Relaxed structures: amorphous Ca50La30Zr20

A learned potential made each cell by melting and quenching, and DFT then relaxed it at 0 K.

A cell of the glass, with its volume free (Ca50La30Zr20), relaxed in r2SCAN:
100
Lattice="15.5206 0 0 0 15.5206 0 0 0 15.5206" pbc="T T T"
Zr 0.744 2.557 0.051
Ca 10.703 13.875 0.058
Zr 0.085 5.461 0.21
Ca 14.867 9.464 0.245
Zr 11.017 1.978 0.344
La 5.631 2.589 0.341
Ca 7 10.969 0.399
La 3.23 10.009 0.482
Zr 3.662 13.105 0.634
La 5.133 7.394 0.88
La 12.64 6.323 1.117
Ca 11.045 9.829 1.137
Zr 3.218 0.643 1.342
Zr 0.927 12.443 1.34
La 6.224 14.543 1.462
Zr 13.582 3.059 1.616
Ca 8.62 4.588 1.553
La 2 7.129 2.225
Zr 12.295 0.339 2.351
La 0.114 0.063 2.476
La 8.915 0.691 2.602
La 13.31 12.442 2.573
La 4.83 4.822 2.886
La 2.02 3.53 2.992
Ca 8.099 8.241 3.125
Ca 5.399 11.004 3.418
Ca 9.113 12.329 3.4
La 11.088 3.031 3.838
Ca 14.324 8.718 3.822
La 14.577 4.877 3.893
Ca 3.097 13.919 4.022
Ca 1.849 10.554 4.081
Ca 5.465 1.57 4.195
Ca 11.042 6.815 4.488
Ca 5.195 7.666 5.138
La 13.865 1.461 5.287
Ca 7.71 4.67 5.333
Ca 11.347 14.454 5.267
Ca 15.1 13.395 5.525
Ca 11.794 10.54 5.793
Ca 6.498 13.792 5.779
Ca 1.991 1.358 5.871
Ca 1.691 6.962 5.943
La 8.151 10.164 6.407
Ca 8.736 1.343 6.667
Ca 4.029 4.361 6.731
Ca 4.536 10.71 7.107
Ca 11.696 4.036 7.294
Ca 13.453 7.428 7.389
Ca 0.472 10.104 7.538
Ca 15.412 4.048 7.685
Ca 9.115 6.905 7.777
La 9.29 12.746 7.775
Ca 2.419 13.459 8.002
Ca 4.963 0.886 8.166
Ca 11.75 0.445 8.732
Ca 13.318 12.527 8.694
Ca 15.483 0.391 8.834
La 5.095 7.306 9.058
Ca 6.504 4.029 9.721
La 11.064 9.632 9.677
Ca 5.985 13.294 9.781
Ca 1.461 6.659 9.864
Ca 7.305 10.12 9.9
La 2.614 3.036 10.247
Ca 8.206 0.584 10.31
Ca 10.089 3.705 10.517
Ca 3.052 10.346 10.493
La 13.255 5.961 10.786
La 13.729 2.69 10.891
Ca 14.692 9.51 11.11
Ca 10.54 13.192 11.096
Ca 8.57 7.008 11.326
La 2.949 15.056 11.473
La 14.537 14.022 11.938
Zr 3.789 5.06 12.095
Zr 5.401 1.959 12.246
La 11.581 0.82 12.778
Zr 0.067 1.445 12.8
Zr 0.721 4.579 12.756
Ca 5.398 8.366 12.786
La 11.598 8.375 12.894
Ca 8.923 10.725 13
Ca 4.984 12.061 13.13
La 1.978 7.542 13.441
Zr 2.866 2.177 13.531
La 6.427 4.916 13.528
La 12.667 11.415 13.474
Ca 7.7 14.341 13.493
Zr 14.167 6.785 13.604
La 1.364 11.837 13.672
Ca 10.786 4.904 13.809
La 8.323 2.211 13.959
Zr 13.692 3.63 14.141
Zr 4.531 15.372 14.349
Zr 1.418 14.953 14.778
Ca 8.648 7.613 15.031
Zr 13.69 0.797 15.206
Zr 3.112 4.875 15.27
Zr 14.303 13.446 15.254

A cell of the glass, with its volume free (Ca50La30Zr20), relaxed in r2SCAN:
100
Lattice="15.509 0 0 0 15.509 0 0 0 15.509" pbc="T T T"
La 14.842 0.341 0.329
Ca 6.362 0.737 0.334
La 4.117 8.323 0.484
La 8.916 4.469 0.638
La 15.427 7.649 0.649
La 10.194 15.287 0.624
Ca 4.025 13.121 0.866
Ca 0.134 3.59 1.194
La 0.35 12.443 1.254
Ca 9.871 11.271 1.428
Zr 7.616 7.737 1.513
La 3.698 2.668 1.611
Zr 5.757 5.243 1.576
Ca 11.93 2.657 1.861
Ca 11.055 7.401 2.276
Ca 12.846 13.919 2.766
La 2.26 6.498 2.853
Ca 1.582 0.071 3.029
Ca 7.406 13.972 3.026
La 7.642 2.537 3.229
Ca 2.299 10.002 3.331
Ca 13.786 9.902 3.386
La 6.277 10.583 3.368
Ca 13.856 5.576 3.489
Zr 5.3 7.595 3.615
Zr 7.727 5.709 3.768
Ca 10.084 0.371 4.641
La 5.03 1.187 4.697
Ca 13.947 1.79 4.744
La 10.313 4.451 4.713
Zr 5.105 4.678 4.689
Ca 8.64 8.677 4.847
Ca 10.551 11.891 5.013
Ca 3.664 13.037 4.96
Ca 1.781 3.656 5.169
Ca 15.274 12.711 5.349
Ca 0.215 7.628 5.744
Zr 3.371 6.782 5.901
Zr 4.678 9.551 5.876
Ca 11.97 8.126 6.222
La 6.872 12.193 6.251
Zr 7.271 3.578 6.401
Zr 6.292 6.846 6.541
Ca 1.438 0.298 6.855
Ca 12.488 14.679 6.893
Ca 13.408 4.795 7.023
La 7.42 0.14 7.107
La 2.004 10.444 7.23
Zr 4.621 4.723 7.753
Zr 9.485 13.333 7.808
Ca 10.664 2.378 7.875
Ca 9.545 5.931 8.036
La 4.655 1.852 8.194
Ca 8.807 9.949 8.229
Ca 12.642 11.258 8.367
Ca 1.205 4.39 8.686
Ca 3.77 13.584 8.72
La 3.058 7.522 8.785
Ca 14.261 1.657 9.031
Ca 14.67 8.169 9.109
Ca 5.204 10.255 9.201
La 15.457 13.345 9.428
La 7.355 3.07 9.738
Zr 9.668 15.479 9.874
Ca 6.62 6.697 10.121
Zr 12.42 14.45 10.115
La 7.256 13.511 10.171
Zr 10.284 12.442 10.505
Ca 11.011 8.492 10.605
Ca 13.085 5.142 10.689
Ca 1.94 0.652 10.876
Ca 1.31 10.446 11.029
Ca 3.787 4.217 11.203
Zr 11.807 1.752 11.293
Ca 7.701 10.009 11.94
Zr 13.414 12.279 11.912
Ca 5.448 0.592 12.044
Ca 9.711 5.032 12.079
Ca 0.901 6.57 12.229
Ca 4.144 8.306 12.439
Zr 14.075 15.409 12.383
Ca 4.27 12.328 12.581
Zr 10.875 14.749 12.606
La 13.807 8.778 12.776
Ca 15.298 3.013 12.908
Ca 8.88 1.785 13.179
La 10.745 11.355 13.286
La 0.7 13.322 13.504
Ca 7.84 13.43 13.818
La 5.675 3.897 14.055
La 7.027 6.741 14.074
Zr 12.274 1.458 14.174
Ca 10.253 8.157 14.441
Ca 12.695 5.203 14.617
Zr 12.819 13.793 14.643
La 2.598 1.034 14.7
La 1.449 9.911 14.77
La 2.879 5.233 15.006
La 13.375 10.731 15.237
La 6.573 10.249 15.376

A cell of the glass, with its volume free (Ca50La30Zr20), relaxed in r2SCAN:
100
Lattice="15.4833 0 0 0 15.4833 0 0 0 15.4833" pbc="T T T"
Zr 7.149 9.79 0.404
Zr 5.289 7.423 0.561
La 10.266 12.401 0.69
Zr 12.557 9.479 1.128
Ca 7.896 0.068 1.194
La 5.026 13.389 1.164
Ca 12.608 2.811 1.279
La 4.502 2.259 1.535
La 3.781 10.089 1.615
La 0.317 9.123 1.684
Ca 14.317 6.021 1.821
Zr 8.22 7.392 1.887
Ca 1.591 12.815 2.334
Ca 9.144 3.527 2.396
La 5.701 5.175 2.477
Ca 1.139 3.21 2.625
Zr 7.608 11.85 2.564
Ca 10.966 0.003 2.928
Zr 9.961 9.88 2.946
La 13.432 12.102 2.905
La 11.04 6.843 3.13
Ca 14.805 0.192 3.202
La 2.79 6.78 3.177
La 5.969 8.938 3.805
La 3.726 0.045 3.931
Zr 6.607 1.754 4.088
Zr 4.997 12.472 4.112
La 13.33 9.24 4.212
Zr 10.069 12.571 4.23
Zr 7.581 14.328 4.298
La 1.466 9.631 4.621
Ca 12.832 3.576 4.915
La 4.12 3.31 5.155
La 0.405 5.852 5.33
Ca 7.665 4.99 5.398
Zr 7.472 11.627 5.553
Ca 9.641 1.315 5.835
Ca 8.922 8.282 5.828
Ca 1.554 13.413 5.885
Ca 12.851 14.048 6.065
Ca 0.639 1.825 6.284
Ca 4.281 7.047 6.49
La 4.09 10.765 6.65
La 5.407 14.283 6.793
Ca 12.745 7.29 6.906
Ca 10.945 10.811 6.925
Ca 14.684 10.998 7.48
Ca 6.647 2.211 7.587
Ca 8.967 13.758 7.891
Ca 10.513 4.43 8.023
Ca 0.923 7.941 8.199
La 14.72 4.47 8.32
Ca 12.746 1.347 8.393
La 6.692 9.938 8.471
Ca 3.197 0.939 8.777
Ca 3.1 4.546 8.893
Ca 6.795 6.058 9.034
Ca 0.055 14.439 9.045
La 10.104 7.641 9.458
Ca 2.995 12.456 9.817
Zr 12.286 10.061 9.867
La 12.289 13.043 10.057
Ca 9.519 1.581 10.168
Ca 3.788 8.762 10.255
Ca 13.508 7.22 10.447
Zr 9.586 10.765 10.383
Ca 6.1 15 10.435
Ca 0.292 2.037 10.732
La 6.384 11.681 11.097
Ca 6.239 2.982 11.159
Ca 15.452 10.432 11.247
Ca 12.474 4.112 11.619
Zr 7.85 8.593 11.612
Ca 1.082 5.735 11.719
Zr 2.837 15.257 11.895
La 9.188 5.556 12.003
Ca 12.696 0.492 12.082
Zr 10.83 8.648 12.305
La 0.277 14.046 12.524
Ca 9.302 14.062 12.489
Ca 5.028 6.187 12.561
La 3.099 2.512 12.726
La 12.207 11.371 13.178
Zr 8.689 10.855 13.35
La 5.245 9.912 13.458
La 3.271 12.5 13.636
Ca 5.694 0.297 13.827
Ca 13.802 7.738 13.996
Ca 2.018 8.669 13.97
Ca 9.942 2.019 14.063
Ca 15.057 3.15 14.268
Zr 7.838 7.203 14.451
Zr 6.893 12.677 14.522
Ca 6.853 4.01 14.819
La 15.055 11.623 14.992
La 10.852 5.658 15.097
Ca 1.755 0.186 15.407
Ca 2.615 5.248 15.374
Zr 10.076 8.97 15.37
Ca 13.215 14.805 15.392

A cell of the glass, with its volume free (Ca50La30Zr20), relaxed in r2SCAN:
100
Lattice="15.5014 0 0 0 15.5014 0 0 0 15.5014" pbc="T T T"
Ca 7.224 6.375 0.128
Zr 0.654 7.022 0.113
Ca 9.524 0.909 0.189
La 5.071 12.199 0.166
La 14.148 9.733 0.3
Zr 3.411 5.724 0.505
Ca 15.075 13.637 0.471
La 12.969 1.549 0.57
Ca 5.809 2.885 0.597
La 3.557 15.458 0.801
Zr 15.485 4.073 0.911
Ca 10.645 7.482 1.011
Ca 8.156 10.469 1.33
La 4.616 8.732 1.366
Zr 0.791 1.225 1.532
Ca 11.163 13.254 1.79
Ca 7.044 14.515 2.236
La 14.021 6.866 2.399
Zr 2.768 3.201 2.455
Ca 9.014 4.075 2.463
Ca 2.366 12.753 2.705
Ca 1.393 9.233 2.825
La 12.69 3.731 3.158
Zr 1.639 5.786 3.168
Ca 5.097 5.678 3.41
Ca 11.303 9.984 3.607
Ca 13.84 0.091 3.729
Ca 8.024 7.712 3.857
Zr 0.294 3.012 4.049
La 10.202 0.752 4.136
La 5.305 10.907 4.051
Ca 14.292 11.977 4.056
Ca 6.008 2.164 4.444
Ca 2.309 0.408 4.534
La 8.704 12.573 4.846
Ca 11.387 6.591 5.111
Zr 15.267 5.499 5.518
Zr 2.547 4.286 5.618
La 5.385 13.89 5.572
Ca 3.245 8.047 5.815
Ca 14.567 8.793 5.868
Ca 9.175 3.922 6.241
Ca 1.875 11.815 6.19
La 11.615 13.397 6.318
La 12.762 2.778 6.416
Ca 7.515 9.48 6.847
Ca 5.988 5.633 6.991
Ca 15.026 15.127 6.986
Ca 8.147 0.451 7.082
La 11.321 10.25 7.244
Ca 3.876 1.627 7.554
La 0.325 3.036 7.625
Zr 1.611 6.025 8.008
La 13.332 5.842 8.154
Ca 4.782 11.55 8.15
Ca 9.761 7.021 8.507
Ca 8.346 12.754 8.505
La 11.573 0.605 8.566
Ca 14.454 11.885 8.56
La 0.722 8.782 9.043
Ca 2.198 14.011 9.395
Ca 5 8.358 9.495
La 6.967 2.912 9.578
La 3.754 4.575 9.63
La 10.305 3.738 9.826
Ca 5.637 14.987 9.772
Zr 13.584 3.196 10.246
Ca 11.4 12.577 10.44
Zr 15.304 5.779 10.606
La 12.794 8.761 10.582
Ca 8.667 9.82 10.631
La 7.148 5.956 10.737
Ca 14.434 15.211 10.79
La 1.328 2.868 10.899
Zr 2.525 7.156 11.075
Ca 8.996 0.004 11.273
La 2.265 10.508 11.287
Zr 12.446 5.589 11.645
Ca 5.539 12.172 11.797
Ca 4.296 1.875 12.261
Ca 14.597 11.64 12.417
La 11.916 2.074 12.469
La 9.684 6.722 12.623
Zr 0.193 8.099 12.713
La 4.982 5.394 13.012
Ca 2.465 14.124 13.088
Ca 8.252 3.309 13.168
Zr 14.546 4.348 13.26
Zr 1.779 5.368 13.297
Ca 6.277 9.055 13.375
Ca 12.099 14.136 13.733
Ca 11.228 10.035 13.795
Ca 8.672 12.586 13.79
Zr 2.976 8.041 13.938
Ca 6.347 15.28 13.937
La 0.041 1.332 13.962
Zr 13.327 7.056 14.219
Zr 2.486 2.953 14.985
La 11.746 4.467 15.028
Ca 1.876 10.91 14.982

A cell of the glass, with its volume free (Ca50La30Zr20), relaxed in r2SCAN:
100
Lattice="15.5007 0 0 0 15.5007 0 0 0 15.5007" pbc="T T T"
La 6.859 1.627 0.458
La 5.613 12.883 0.845
La 6.688 5.218 1.061
Ca 1.079 12.933 1.236
Ca 13.872 10.349 1.269
Ca 12.591 13.999 1.348
La 1.408 2.793 1.475
Ca 5.556 9.167 1.496
La 3.237 5.806 1.662
La 13.309 2.446 1.928
La 8.875 11.002 1.922
La 3.728 0.077 2.048
La 10.18 4.856 2.026
Zr 9.928 1.162 2.243
Zr 4.701 3.021 2.454
Ca 14.999 6.03 2.539
Ca 1.948 9.405 2.498
Ca 11.395 8.323 2.692
Zr 7.183 15.296 2.947
Zr 9.713 13.779 3.453
La 0.505 0.26 3.656
Ca 8.19 7.829 3.688
Zr 6.54 12.52 3.923
La 7.374 2.949 3.973
Zr 11.054 3.145 4.202
Zr 11.583 11.442 4.162
Ca 3.158 12.704 4.238
Zr 12.139 0.364 4.291
Ca 5.414 5.846 4.525
La 14.28 13.027 4.688
Ca 14.252 9.181 4.855
Ca 4.952 9.563 5.039
Ca 2.744 3.001 5.082
Zr 9.414 0.783 5.16
Ca 2.003 6.76 5.247
Ca 12.657 5.9 5.32
Zr 8.634 11.169 5.253
Ca 14.503 2.879 5.734
Ca 5.053 0.068 5.763
La 9.036 5.07 6.058
Zr 8.04 14.006 6.131
Zr 11.024 13.671 6.229
Ca 10.701 8.755 6.493
Ca 1.404 10.47 6.579
Zr 6.019 12.156 6.938
Zr 12.774 11.446 7.041
Ca 1.662 14.531 7.101
Ca 11.195 2.395 7.415
Ca 7.345 8.395 7.453
La 13.562 14.96 7.661
Ca 7.413 1.972 7.932
Ca 4.99 4.987 7.879
Ca 0.161 5.999 8.109
Zr 9.282 11.68 8.051
Ca 3.756 8.518 8.496
Ca 1.753 2.678 8.679
La 13.577 9 8.681
La 11.796 5.714 8.873
La 9.982 14.78 9.077
Zr 3.629 11.909 9.184
La 8.688 5.284 9.284
La 0.004 11.949 9.256
La 6.308 14.168 9.345
Zr 6.38 10.841 9.648
La 3.49 15.306 10.122
Ca 13.761 2.706 10.155
La 12.265 12.213 10.202
Ca 9.825 9.015 10.455
Ca 5.158 2.91 10.901
La 1.151 9.488 10.956
Ca 15.33 15.087 11.024
Ca 10.152 2.445 11.075
Ca 6.424 7.503 11.078
Ca 2.793 5.872 11.171
Zr 4.13 10.079 11.541
Ca 14.613 5.986 11.568
Ca 8.864 12.578 11.642
Zr 2.267 12.675 11.799
Zr 5.123 12.8 11.847
Ca 10.842 5.785 12.337
Ca 7.296 0.422 12.435
Ca 13.054 9.018 12.394
La 1.458 2.553 12.463
Ca 11.921 15.125 12.892
Ca 7.463 4.605 13.075
Ca 14.815 12.105 13.445
Ca 6.922 10.427 13.636
La 3.7 15.007 13.82
La 13.308 3.174 13.913
Ca 4.329 7.333 14.055
Ca 11.018 11.131 14.417
La 0.54 4.604 14.542
La 3.27 11.233 14.485
La 4.135 3.255 14.647
Ca 0.793 8.354 14.565
Ca 15.485 0.27 14.842
La 10.057 2.758 14.906
Ca 9.06 7.739 15.012
Ca 12.824 6.611 15.266
Ca 8.98 14.243 15.37

A cell of the glass, with its volume free (Ca50La30Zr20), relaxed in r2SCAN:
100
Lattice="15.5307 0 0 0 15.5307 0 0 0 15.5307" pbc="T T T"
Ca 0.571 8.977 0.036
Ca 11.959 8.585 0.21
Ca 7.325 12.771 0.167
Ca 5.242 3.894 0.28
Ca 3.682 11.346 0.338
La 13.907 12.131 0.393
Ca 4.83 7.673 0.725
Ca 1.152 5.334 0.796
Ca 8.292 9.109 0.75
La 11.065 14.667 0.85
La 8.153 1.356 1.232
La 8.71 5.179 1.269
Zr 1.197 15.122 1.449
Ca 12.676 5.235 1.824
La 14.488 1.908 2.058
Zr 2.815 2.055 2.534
Ca 10.858 11.488 2.844
La 13.645 14.358 2.821
Ca 4.37 14.267 2.915
Ca 1.216 11.949 2.975
Ca 5.78 10.755 3.432
La 6.004 2.079 3.536
Ca 2.622 8.432 3.467
Ca 14.324 8.501 3.576
Ca 10.963 1.76 3.664
La 3.855 5.086 3.668
Ca 10.528 7.757 3.696
Ca 8.045 14.089 3.782
La 6.585 6.991 4.159
Ca 0.241 4.346 4.284
La 1.633 0.257 4.553
La 8.854 4.621 4.635
Zr 3.201 3.038 5.743
La 12.288 4.892 5.758
Ca 8.621 10.017 5.817
Ca 13.99 1.423 5.945
Zr 6.265 3.896 6.097
Ca 14.916 13.102 6.088
Ca 11.124 14.044 6.06
Zr 4.719 0.468 6.198
Ca 3.549 12.769 6.336
Ca 8.232 1.294 6.431
La 12.249 10.37 6.36
Ca 1.116 9.949 6.492
La 4.758 8.825 6.593
La 1.773 6.114 6.797
Zr 10.424 7.075 7.027
Zr 4.576 5.547 7.336
Zr 7.408 6.755 7.338
Ca 7.267 13.135 7.44
Ca 14.077 7.449 7.593
Zr 9.575 4.38 7.792
La 1.882 0.859 8.017
Zr 4.876 2.413 8.323
Ca 11.539 1.802 8.775
Ca 14.916 3.716 8.943
Zr 11.883 5.326 9.139
Ca 14.051 14.793 9.058
La 11.288 9.138 9.244
La 7.049 4.038 9.266
Ca 7.888 9.669 9.294
La 2.173 8.075 9.351
Ca 14.515 10.765 9.372
Ca 4.604 11.042 9.611
La 4.821 15.121 9.599
Ca 11.011 12.819 9.696
Ca 1.671 13.065 9.786
Ca 8.259 0.536 9.852
Zr 9.234 6.638 9.914
Ca 2.774 4.276 10.155
Ca 5.544 7.124 10.284
La 15.299 6.882 11.081
La 9.74 3.771 11.424
Ca 7.833 12.6 11.483
Zr 12.017 6.707 11.589
La 2.2 0.626 11.659
La 14.5 1.348 11.926
Ca 5.471 2.636 12.239
Zr 12.802 3.957 12.289
Ca 1.855 10.38 12.411
La 14.27 13.353 12.406
La 11.422 0.131 12.537
Ca 9.634 8.923 12.612
Ca 13.518 9.669 12.707
Ca 4.521 13.329 12.723
Zr 0.324 4.119 12.753
Ca 5.806 9.688 13.107
Ca 2.933 6.585 13.166
La 7.483 6.063 13.299
Ca 7.938 0.16 13.43
Ca 10.745 12.148 13.846
Zr 13.932 6.222 14.026
Zr 10.851 5.583 14.118
Zr 8.541 3.433 14.309
La 1.299 13.623 14.385
La 1.746 2.045 14.864
Zr 14.19 3.377 14.912
Zr 14.129 15.424 15.033
La 11.429 2.244 15.133
Ca 4.6 0.191 15.373
